Relaxed structures from a DFT study of Al on Ga's site at the antiphase boundary on (110) in GaSb (F-43m)

They can include metastable forms, forms that only their symmetry keeps from distorting, and reference structures, such as a clean host or a free molecule. Many lattices were held, and may come from another functional. Learned potentials proposed many of the starting structures, and made any amorphous part.

The perfect crystal (GaSb), relaxed in r2SCAN with the lattice free:
{"group": "F-43m", "cell": {"a": 6.133}, "sites": [["Ga", "4a", 0, 0, 0], ["Sb", "4c", 0.25, 0.25, 0.25]]}

A periodic cell with the fault and no guest (GaSb), relaxed in r2SCAN:
{"group": "Pnnm", "cell": {"a": 6.133, "b": 34.724, "c": 4.337}, "sites": [["Ga", "4g", 0.1161, 0.5284, 0.5], ["Ga", "4g", 0.1323, 0.6564, 0.5], ["Ga", "4g", 0.1328, 0.7813, 0.5], ["Ga", "4g", 0.1366, 0.9057, 0.5], ["Sb", "4g", 0.1146, 0.4064, 0.5], ["Sb", "4g", 0.1174, 0.2811, 0.5], ["Sb", "4g", 0.1178, 0.1563, 0.5], ["Sb", "4g", 0.131, 0.0336, 0.5]]}

A periodic cell with the fault and a point defect at one site (1 Al, 63 Ga and 64 Sb atoms), relaxed in r2SCAN:
128
Lattice="8.673 -6.1327 0 8.673 6.1327 0 0 0 34.7238" pbc="T T T"
Ga 6.505 -3.017 1.066
Ga 10.841 -3.016 1.066
Sb 4.336 -1.485 1.062
Sb 8.673 -1.483 1.063
Sb 13.01 -1.485 1.062
Ga 6.505 3.115 1.068
Ga 10.841 3.114 1.067
Sb 8.673 4.648 1.057
Ga 8.673 -6.086 3.223
Sb 6.505 -4.551 3.234
Sb 10.84 -4.551 3.233
Ga 4.334 0.048 3.23
Ga 8.673 0.045 3.234
Ga 13.012 0.047 3.23
Sb 6.503 1.577 3.235
Sb 10.843 1.577 3.234
Ga 6.499 -2.987 5.383
Ga 10.846 -2.987 5.383
Sb 4.334 -1.461 5.41
Sb 8.672 -1.466 5.413
Sb 13.013 -1.462 5.411
Ga 6.501 3.133 5.388
Ga 10.847 3.131 5.388
Sb 8.674 4.655 5.393
Sb 2.195 1.518 7.496
Sb 6.509 1.501 7.501
Sb 10.836 1.5 7.501
Sb 15.152 1.517 7.496
Al 8.675 6.114 7.638
Ga 4.347 -0.058 7.684
Ga 8.673 -0.056 7.681
Ga 12.999 -0.058 7.684
Ga 8.673 4.659 9.639
Ga 4.331 -1.483 9.657
Ga 8.673 -1.48 9.653
Ga 13.015 -1.484 9.656
Sb 6.503 -3.031 9.844
Sb 10.842 -3.031 9.845
Sb 6.511 3.097 9.844
Sb 10.835 3.097 9.845
Sb 4.334 -0.071 11.922
Sb 8.673 -0.071 11.92
Sb 13.012 -0.073 11.922
Ga 2.164 1.453 11.946
Ga 6.502 1.455 11.943
Ga 10.844 1.454 11.945
Ga 15.182 1.453 11.945
Sb 8.673 6.052 11.92
Sb 6.505 -3.119 14.094
Sb 10.842 -3.118 14.096
Ga 4.336 -1.586 14.099
Ga 8.674 -1.585 14.097
Ga 13.011 -1.586 14.1
Sb 6.507 3.013 14.096
Sb 10.842 3.013 14.096
Ga 8.674 4.549 14.101
Sb 4.338 -0.053 16.267
Sb 8.674 -0.053 16.266
Sb 13.011 -0.053 16.267
Ga 2.169 1.48 16.265
Ga 6.506 1.48 16.264
Ga 10.843 1.48 16.265
Ga 15.179 1.48 16.264
Sb 8.674 6.08 16.269
Sb 6.506 -3.117 18.43
Sb 10.843 -3.117 18.431
Ga 4.338 -1.584 18.436
Ga 8.675 -1.585 18.434
Ga 13.011 -1.584 18.436
Sb 6.506 3.015 18.431
Sb 10.843 3.015 18.431
Ga 8.675 4.548 18.436
Sb 4.338 -0.047 20.602
Sb 8.675 -0.048 20.601
Sb 13.011 -0.047 20.603
Ga 2.169 1.486 20.601
Ga 6.507 1.486 20.601
Ga 10.842 1.486 20.601
Ga 15.18 1.486 20.6
Sb 8.674 6.085 20.602
Sb 6.506 -3.132 22.777
Sb 10.842 -3.132 22.778
Ga 4.338 -1.605 22.755
Ga 8.674 -1.604 22.754
Ga 13.011 -1.605 22.755
Sb 6.506 3.001 22.778
Sb 10.842 3.001 22.778
Ga 8.674 4.529 22.754
Sb 8.674 -6.096 24.858
Sb 4.337 0.036 24.859
Sb 8.674 0.036 24.858
Sb 13.011 0.036 24.859
Ga 6.506 -4.544 25.042
Ga 10.842 -4.544 25.043
Ga 6.505 1.589 25.043
Ga 10.843 1.589 25.043
Ga 6.505 -3.118 27.012
Ga 10.843 -3.118 27.012
Ga 6.505 3.014 27.012
Ga 10.843 3.015 27.012
Sb 4.337 -1.565 27.196
Sb 8.674 -1.565 27.195
Sb 13.011 -1.565 27.196
Sb 8.674 4.567 27.195
Ga 8.674 -6.059 29.299
Sb 6.506 -4.531 29.276
Sb 10.841 -4.531 29.276
Ga 4.337 0.075 29.301
Ga 8.674 0.074 29.301
Ga 13.01 0.075 29.301
Sb 6.506 1.602 29.277
Sb 10.842 1.602 29.277
Sb 8.673 4.648 31.449
Ga 6.505 -3.018 31.454
Ga 10.842 -3.018 31.454
Sb 4.337 -1.484 31.452
Sb 8.673 -1.485 31.452
Sb 13.01 -1.484 31.452
Ga 6.505 3.114 31.455
Ga 10.842 3.114 31.455
Ga 8.673 -6.083 33.616
Sb 6.505 -4.55 33.622
Sb 10.841 -4.55 33.622
Ga 4.336 0.05 33.62
Ga 8.673 0.05 33.62
Ga 13.01 0.049 33.62
Sb 6.505 1.582 33.623
Sb 10.842 1.582 33.623

A periodic cell with the fault and a point defect at one site (1 Al, 63 Ga and 64 Sb atoms), relaxed in r2SCAN:
128
Lattice="8.673 -6.1327 0 8.673 6.1327 0 0 0 34.7238" pbc="T T T"
Ga 6.508 -3.019 1.066
Ga 10.842 -3.02 1.064
Sb 4.34 -1.488 1.062
Sb 8.674 -1.485 1.064
Sb 13.009 -1.484 1.064
Ga 6.503 3.114 1.066
Ga 10.843 3.113 1.069
Sb 8.672 4.644 1.062
Ga 8.673 -6.092 3.231
Sb 6.508 -4.551 3.236
Sb 10.843 -4.561 3.229
Ga 4.339 0.041 3.231
Ga 8.67 0.049 3.232
Ga 13.014 0.049 3.233
Sb 6.503 1.582 3.236
Sb 10.842 1.578 3.237
Ga 6.502 -2.994 5.39
Al 10.843 -2.997 5.394
Sb 4.335 -1.468 5.414
Sb 8.664 -1.46 5.414
Sb 13.02 -1.459 5.415
Ga 6.51 3.14 5.39
Ga 10.842 3.137 5.39
Sb 8.676 4.665 5.414
Sb 2.17 1.49 7.512
Sb 6.502 1.503 7.499
Sb 10.841 1.498 7.496
Sb 15.181 1.501 7.498
Ga 4.34 -0.061 7.684
Ga 8.668 -0.051 7.682
Ga 13.014 -0.049 7.683
Ga 8.671 6.072 7.684
Ga 4.341 -1.484 9.654
Ga 8.673 -1.478 9.651
Ga 13.01 -1.478 9.651
Ga 8.67 4.648 9.653
Sb 6.509 -3.035 9.838
Sb 10.841 -3.031 9.841
Sb 6.502 3.099 9.839
Sb 10.842 3.099 9.834
Sb 4.337 -0.07 11.918
Sb 8.674 -0.067 11.918
Sb 13.01 -0.068 11.918
Ga 2.169 1.46 11.944
Ga 6.504 1.458 11.943
Ga 10.842 1.461 11.941
Ga 15.18 1.458 11.943
Sb 8.675 6.063 11.917
Sb 6.506 -3.115 14.094
Sb 10.842 -3.115 14.095
Ga 4.337 -1.581 14.097
Ga 8.674 -1.581 14.096
Ga 13.01 -1.581 14.097
Sb 6.505 3.018 14.094
Sb 10.842 3.017 14.094
Ga 8.674 4.551 14.096
Sb 4.338 -0.05 16.266
Sb 8.674 -0.05 16.264
Sb 13.01 -0.049 16.266
Ga 2.169 1.483 16.264
Ga 6.506 1.484 16.262
Ga 10.842 1.483 16.263
Ga 15.179 1.484 16.263
Sb 8.674 6.083 16.265
Sb 6.505 -3.115 18.43
Sb 10.842 -3.115 18.43
Ga 4.337 -1.582 18.435
Ga 8.674 -1.582 18.433
Ga 13.01 -1.582 18.434
Sb 6.505 3.018 18.43
Sb 10.842 3.018 18.429
Ga 8.674 4.551 18.433
Sb 4.337 -0.045 20.602
Sb 8.674 -0.046 20.6
Sb 13.01 -0.045 20.601
Ga 2.169 1.488 20.599
Ga 6.506 1.488 20.599
Ga 10.842 1.488 20.599
Ga 15.179 1.488 20.599
Sb 8.674 6.087 20.6
Sb 6.505 -3.131 22.777
Sb 10.842 -3.131 22.777
Ga 4.337 -1.603 22.754
Ga 8.673 -1.603 22.753
Ga 13.01 -1.603 22.754
Sb 6.505 3.002 22.777
Sb 10.842 3.002 22.777
Ga 8.673 4.53 22.753
Sb 8.674 -6.096 24.858
Sb 4.337 0.036 24.858
Sb 8.674 0.036 24.858
Sb 13.01 0.036 24.858
Ga 6.505 -4.543 25.042
Ga 10.842 -4.543 25.042
Ga 6.505 1.589 25.042
Ga 10.842 1.589 25.042
Ga 6.505 -3.118 27.012
Ga 10.842 -3.118 27.011
Ga 6.505 3.015 27.012
Ga 10.842 3.015 27.012
Sb 4.337 -1.565 27.196
Sb 8.674 -1.566 27.195
Sb 13.01 -1.565 27.196
Sb 8.674 4.567 27.195
Ga 8.674 -6.06 29.3
Sb 6.506 -4.531 29.276
Sb 10.842 -4.532 29.275
Ga 4.338 0.074 29.301
Ga 8.674 0.073 29.301
Ga 13.011 0.075 29.301
Sb 6.506 1.601 29.276
Sb 10.842 1.601 29.276
Ga 6.506 -3.02 31.455
Ga 10.843 -3.019 31.454
Sb 4.338 -1.486 31.452
Sb 8.674 -1.486 31.452
Sb 13.011 -1.485 31.452
Ga 6.505 3.113 31.455
Ga 10.843 3.113 31.455
Sb 8.674 4.646 31.451
Ga 8.674 -6.086 33.62
Sb 6.507 -4.552 33.623
Sb 10.842 -4.551 33.621
Ga 4.337 0.048 33.62
Ga 8.674 0.048 33.62
Ga 13.01 0.048 33.621
Sb 6.505 1.581 33.623
Sb 10.842 1.582 33.624

A periodic cell with the fault and a point defect at one site (1 Al, 63 Ga and 64 Sb atoms), relaxed in r2SCAN:
128
Lattice="8.673 -6.1327 0 8.673 6.1327 0 0 0 34.7238" pbc="T T T"
Ga 6.501 -3.015 1.067
Ga 10.846 -3.015 1.067
Sb 4.334 -1.483 1.063
Sb 8.673 -1.486 1.064
Sb 13.013 -1.483 1.064
Ga 6.505 3.11 1.064
Ga 10.842 3.11 1.065
Sb 8.674 4.642 1.056
Al 8.676 -6.086 3.238
Sb 6.495 -4.546 3.237
Sb 10.854 -4.545 3.238
Ga 4.343 0.046 3.235
Ga 8.673 0.044 3.234
Ga 13.005 0.047 3.236
Sb 6.508 1.58 3.237
Sb 10.839 1.579 3.237
Ga 6.502 -2.991 5.392
Ga 10.847 -2.991 5.393
Sb 4.335 -1.464 5.417
Sb 8.674 -1.467 5.414
Sb 13.014 -1.465 5.416
Ga 6.506 3.133 5.394
Ga 10.845 3.133 5.394
Sb 8.675 4.658 5.426
Sb 2.169 1.5 7.498
Sb 6.505 1.497 7.499
Sb 10.844 1.497 7.5
Sb 15.18 1.5 7.498
Ga 4.336 -0.054 7.683
Ga 8.675 -0.056 7.679
Ga 13.013 -0.054 7.683
Ga 8.675 6.078 7.688
Ga 4.337 -1.48 9.652
Ga 8.674 -1.479 9.65
Ga 13.012 -1.48 9.652
Ga 8.674 4.654 9.656
Sb 6.506 -3.033 9.835
Sb 10.842 -3.033 9.836
Sb 6.506 3.099 9.836
Sb 10.843 3.099 9.837
Sb 4.338 -0.068 11.918
Sb 8.674 -0.068 11.917
Sb 13.01 -0.068 11.917
Ga 2.17 1.46 11.941
Ga 6.506 1.46 11.942
Ga 10.842 1.46 11.941
Ga 15.178 1.46 11.941
Sb 8.674 6.066 11.92
Sb 6.505 -3.115 14.093
Sb 10.842 -3.114 14.093
Ga 4.337 -1.58 14.097
Ga 8.674 -1.581 14.095
Ga 13.01 -1.58 14.097
Sb 6.505 3.018 14.093
Sb 10.842 3.018 14.093
Ga 8.674 4.551 14.097
Sb 4.337 -0.049 16.265
Sb 8.674 -0.049 16.264
Sb 13.01 -0.049 16.265
Ga 2.169 1.484 16.262
Ga 6.506 1.484 16.262
Ga 10.842 1.484 16.262
Ga 15.179 1.484 16.262
Sb 8.674 6.084 16.265
Sb 6.505 -3.115 18.429
Sb 10.842 -3.115 18.429
Ga 4.337 -1.582 18.434
Ga 8.674 -1.582 18.432
Ga 13.01 -1.582 18.434
Sb 6.505 3.018 18.429
Sb 10.842 3.018 18.429
Ga 8.674 4.551 18.433
Sb 4.337 -0.046 20.601
Sb 8.674 -0.046 20.6
Sb 13.01 -0.046 20.601
Ga 2.168 1.488 20.598
Ga 6.506 1.488 20.598
Ga 10.842 1.488 20.598
Ga 15.179 1.488 20.598
Sb 8.674 6.087 20.6
Sb 6.505 -3.131 22.776
Sb 10.842 -3.131 22.776
Ga 4.337 -1.604 22.753
Ga 8.674 -1.604 22.752
Ga 13.01 -1.604 22.753
Sb 6.505 3.001 22.776
Sb 10.842 3.001 22.776
Ga 8.674 4.529 22.752
Sb 8.674 -6.097 24.857
Sb 4.337 0.035 24.858
Sb 8.674 0.035 24.858
Sb 13.01 0.035 24.858
Ga 6.505 -4.544 25.041
Ga 10.842 -4.544 25.041
Ga 6.505 1.588 25.041
Ga 10.842 1.588 25.041
Ga 6.505 -3.12 27.011
Ga 10.842 -3.12 27.011
Ga 6.505 3.013 27.012
Ga 10.842 3.013 27.012
Sb 4.337 -1.566 27.195
Sb 8.674 -1.567 27.194
Sb 13.01 -1.566 27.195
Sb 8.674 4.566 27.193
Ga 8.674 -6.061 29.298
Sb 6.505 -4.533 29.276
Sb 10.842 -4.533 29.276
Ga 4.337 0.072 29.301
Ga 8.674 0.071 29.3
Ga 13.01 0.072 29.301
Sb 6.506 1.599 29.276
Sb 10.842 1.599 29.276
Sb 8.674 4.646 31.447
Ga 6.505 -3.021 31.455
Ga 10.842 -3.021 31.455
Sb 4.336 -1.488 31.451
Sb 8.673 -1.487 31.452
Sb 13.011 -1.488 31.451
Ga 6.506 3.111 31.454
Ga 10.841 3.111 31.455
Ga 8.673 -6.086 33.615
Sb 6.505 -4.551 33.624
Sb 10.841 -4.551 33.624
Ga 4.335 0.048 33.618
Ga 8.673 0.047 33.621
Ga 13.012 0.047 33.619
Sb 6.503 1.578 33.622
Sb 10.844 1.578 33.622

A periodic cell with the fault and a point defect at one site (1 Al, 63 Ga and 64 Sb atoms), relaxed in r2SCAN:
128
Lattice="8.673 -6.1327 0 8.673 6.1327 0 0 0 34.7238" pbc="T T T"
Ga 6.5 -3.016 1.07
Al 10.844 -3.018 1.07
Sb 4.334 -1.484 1.066
Sb 8.664 -1.478 1.065
Sb 13.021 -1.475 1.068
Ga 6.511 3.117 1.069
Ga 10.842 3.114 1.069
Sb 8.677 4.649 1.066
Ga 8.673 -6.09 3.24
Sb 6.508 -4.55 3.24
Ga 4.34 0.042 3.241
Ga 8.669 0.05 3.236
Ga 13.014 0.052 3.239
Sb 6.503 1.585 3.24
Sb 10.841 1.581 3.239
Sb 10.844 -4.559 3.25
Ga 6.507 -2.995 5.393
Ga 10.842 -2.994 5.397
Sb 4.339 -1.469 5.419
Sb 8.674 -1.465 5.415
Sb 13.01 -1.465 5.416
Ga 6.504 3.139 5.394
Ga 10.842 3.138 5.391
Sb 8.673 4.665 5.417
Sb 2.169 1.5 7.501
Sb 6.505 1.5 7.498
Sb 10.841 1.5 7.497
Sb 15.179 1.499 7.498
Ga 4.337 -0.053 7.683
Ga 8.674 -0.054 7.681
Ga 13.01 -0.053 7.681
Ga 8.674 6.079 7.682
Ga 4.337 -1.479 9.652
Ga 8.674 -1.479 9.651
Ga 13.01 -1.479 9.651
Ga 8.674 4.653 9.651
Sb 6.506 -3.032 9.836
Sb 10.842 -3.032 9.837
Sb 6.506 3.1 9.836
Sb 10.842 3.1 9.836
Sb 4.337 -0.067 11.918
Sb 8.673 -0.067 11.917
Sb 13.01 -0.067 11.917
Ga 2.169 1.46 11.942
Ga 6.505 1.461 11.941
Ga 10.842 1.46 11.941
Ga 15.179 1.461 11.941
Sb 8.674 6.065 11.917
Sb 6.505 -3.114 14.093
Sb 10.842 -3.114 14.093
Ga 4.337 -1.58 14.097
Ga 8.674 -1.581 14.095
Ga 13.01 -1.58 14.096
Sb 6.505 3.019 14.093
Sb 10.842 3.018 14.093
Ga 8.674 4.552 14.095
Sb 4.337 -0.049 16.265
Sb 8.674 -0.049 16.264
Sb 13.01 -0.049 16.265
Ga 2.169 1.484 16.262
Ga 6.506 1.484 16.262
Ga 10.842 1.484 16.262
Ga 15.179 1.484 16.262
Sb 8.674 6.084 16.264
Sb 6.505 -3.114 18.428
Sb 10.842 -3.114 18.428
Ga 4.337 -1.581 18.433
Ga 8.674 -1.581 18.432
Ga 13.01 -1.581 18.433
Sb 6.505 3.018 18.428
Sb 10.842 3.018 18.429
Ga 8.674 4.551 18.432
Sb 4.337 -0.045 20.601
Sb 8.674 -0.046 20.599
Sb 13.01 -0.045 20.6
Ga 2.169 1.488 20.597
Ga 6.506 1.488 20.598
Ga 10.842 1.488 20.598
Ga 15.179 1.488 20.598
Sb 8.674 6.087 20.6
Sb 6.506 -3.131 22.776
Sb 10.842 -3.131 22.775
Ga 4.337 -1.604 22.753
Ga 8.674 -1.603 22.752
Ga 13.01 -1.604 22.752
Sb 6.506 3.002 22.776
Sb 10.842 3.002 22.776
Ga 8.674 4.529 22.752
Sb 8.674 -6.097 24.857
Sb 4.337 0.036 24.858
Sb 8.674 0.036 24.857
Sb 13.01 0.036 24.857
Ga 6.506 -4.544 25.041
Ga 10.842 -4.543 25.04
Ga 6.505 1.589 25.041
Ga 10.842 1.589 25.041
Ga 6.505 -3.119 27.011
Ga 10.843 -3.118 27.009
Ga 6.505 3.014 27.011
Ga 10.843 3.014 27.011
Sb 4.337 -1.565 27.195
Sb 8.674 -1.566 27.194
Sb 13.01 -1.565 27.194
Sb 8.674 4.566 27.194
Ga 8.674 -6.061 29.3
Sb 6.506 -4.533 29.275
Sb 10.842 -4.532 29.272
Ga 4.337 0.073 29.3
Ga 8.674 0.072 29.301
Ga 13.01 0.074 29.301
Sb 6.505 1.6 29.275
Sb 10.841 1.601 29.276
Ga 10.843 -3.022 31.45
Sb 4.339 -1.489 31.45
Sb 8.672 4.643 31.449
Ga 6.507 -3.021 31.453
Sb 8.674 -1.487 31.452
Sb 13.009 -1.485 31.451
Ga 6.503 3.113 31.453
Ga 10.842 3.112 31.456
Ga 8.672 -6.089 33.616
Sb 10.842 -4.559 33.615
Sb 6.507 -4.549 33.624
Ga 4.34 0.044 33.617
Ga 8.67 0.052 33.619
Ga 13.013 0.052 33.62
Sb 6.504 1.584 33.623
Sb 10.842 1.581 33.625
